Relaxed structures: P63mc CdS(10-10) on I41/amd HfSiO4(100)

3 cells of CdS(10-10) on 2 of HfSiO4(100), with [0001] along [010]; the film is strained by −3.0% and −4.2% in the plane and +4.2% along its normal. The learned potential PET-MAD placed the film on the substrate, for up to three pairs of terminations. DFT then relaxed up to 6 Å on each side of the interface, with the rest of the substrate held and the rest of the film rigid, and the same atoms of each slab alone.

The strained slab of P63mc CdS(10-10) alone (36 Cd and 36 S atoms), relaxed in r2SCAN+rVV10:
72
Lattice="0 6.557 0 -11.925 0 0 0 0 33.6" pbc="T T F"
S -9.463 5.989 6.546
S -5.488 5.989 6.546
S -1.513 5.989 6.546
Cd -9.461 1.664 7.402
Cd -5.486 1.664 7.402
Cd -1.511 1.664 7.402
Cd -11.45 5.411 7.944
Cd -7.475 5.411 7.944
Cd -3.5 5.411 7.944
S -11.449 2.875 8.213
S -7.474 2.875 8.213
S -3.499 2.875 8.213
S -11.452 6.13 10.436
S -7.477 6.13 10.436
S -3.502 6.13 10.436
Cd -11.451 2.079 10.613
Cd -7.476 2.079 10.613
Cd -3.501 2.079 10.613
Cd -9.464 5.431 11.827
Cd -5.489 5.431 11.827
Cd -1.514 5.431 11.827
S -9.464 2.917 11.873
S -5.489 2.917 11.873
S -1.514 2.917 11.873
S -9.464 6.196 14.232
S -5.489 6.196 14.232
S -1.514 6.196 14.232
Cd -9.464 2.153 14.278
Cd -5.489 2.153 14.278
Cd -1.514 2.153 14.278
S -11.452 2.917 15.618
S -7.477 2.917 15.618
S -3.502 2.917 15.618
Cd -11.452 5.431 15.572
Cd -7.477 5.431 15.572
Cd -3.502 5.431 15.572
Cd -11.451 2.153 18.023
Cd -7.476 2.153 18.023
Cd -3.501 2.153 18.023
S -11.452 6.196 17.977
S -7.477 6.196 17.977
S -3.502 6.196 17.977
Cd -9.464 5.431 19.317
Cd -5.489 5.431 19.317
Cd -1.514 5.431 19.317
S -9.464 2.917 19.363
S -5.489 2.917 19.363
S -1.514 2.917 19.363
S -9.464 6.196 21.722
S -5.489 6.196 21.722
S -1.514 6.196 21.722
Cd -9.464 2.153 21.768
Cd -5.489 2.153 21.768
Cd -1.514 2.153 21.768
Cd -11.451 5.359 22.983
Cd -7.476 5.359 22.983
Cd -3.501 5.359 22.983
S -11.451 2.851 23.158
S -7.476 2.851 23.158
S -3.501 2.851 23.158
S -11.449 6.155 25.387
S -7.474 6.155 25.387
S -3.499 6.155 25.387
Cd -11.45 2.134 25.651
Cd -7.475 2.134 25.651
Cd -3.5 2.134 25.651
Cd -9.461 4.944 26.195
Cd -5.486 4.944 26.195
Cd -1.511 4.944 26.195
S -9.463 2.713 27.054
S -5.488 2.713 27.054
S -1.513 2.713 27.054
